Crystal record: Cu2AgTaSSe3 (Cm)

This crystal was derived from Ag3TaSSe3 (R3m; itself a constructed crystal) by replacing 66.7% of the Ag by Cu in an ordered pattern.

Method
Structure relaxed by r2SCAN in the program VASP. Also run on that structure: the hybrid HSE06 (VASP). Relaxed separately: PBEsol (VASP) and the machine-learned potential PET-OMat-S+D3(BJ).

Computing times, on virtual CPUs of a shared Intel Xeon server
Method | k-points | One run
r2SCAN (VASP) | 5×5×5 | 4.3 min on 4 CPUs
PBEsol (VASP) | 5×5×5 | 3.7 min on 1 CPU
mBJ (VASP) | 5×5×5 | 14 min on 1 CPU
DD-r2SCANH (VASP) | 3×3×3 | 3.1 min on 12 CPUs
HSE06 (VASP) | 3×3×3 | 6.1 min on 12 CPUs
PET-OMat-S+D3(BJ) | n/a | under 1 s on 1 CPU
One run is the wall time to compute the 8-atom cell from scratch, at fixed geometry with those k-points, plus any analysis of its bands, orbitals and charges, which differs between methods. One run of DD-r2SCANH (VASP) leaves out the run for its permittivity. Semilocal runs correct the energies, forces and stresses of HSE06 (VASP) for a coarse k-mesh, and a single run's time leaves them out.

The formation energy's elemental references include the S8 molecule. The HSE06 k-mesh is coarse, which can put its gap about 0.05 eV off.

Structure
The crystal is monoclinic, Cm (No. 8), with a = 8.082 Å, b = 7.947 Å, c = 6.089 Å, β = 91.7°. Its sites are S 2a (0.068, 0, 0.963); Se 4b (0.337, 0.243, 0.391), 2a (0.578, 0, 0.937); Cu 4b (0.083, 0.246, 0.164); Ag 2a (0.835, 0, 0.669); Ta 2a (0.832, 0, 0.169).

Properties
Property | Method and value
Band gap (eV) | r2SCAN gives 1.77, HSE06 gives 2.43, PBEsol gives 1.48
Formation energy (eV/atom) | r2SCAN gives −0.606, PBEsol gives −0.489, PET-OMat-S+D3(BJ) gives −0.433
Volume per atom (Å³) | r2SCAN gives 24.43, PBEsol gives 23.42, PET-OMat-S+D3(BJ) gives 23.11
Mean static permittivity | PBEsol gives 6.9
Bulk modulus (GPa) | r2SCAN gives 33, PBEsol gives 35, PET-OMat-S+D3(BJ) gives 35
Harmonic-mean electron mass (m_e) | r2SCAN gives 1.079, HSE06 gives 1.010, PBEsol gives 0.999

In r2SCAN the gap is indirect; the valence edge is mainly Se p and Cu d; the conduction edge is mainly Ta d.

Stability
At 0 K, PBEsol finds no imaginary vibration at the zone centre. Its r2SCAN energy of mixing from Ag3TaSSe3 and Cu3TaSSe3 in the R3m structure is −8 meV/atom.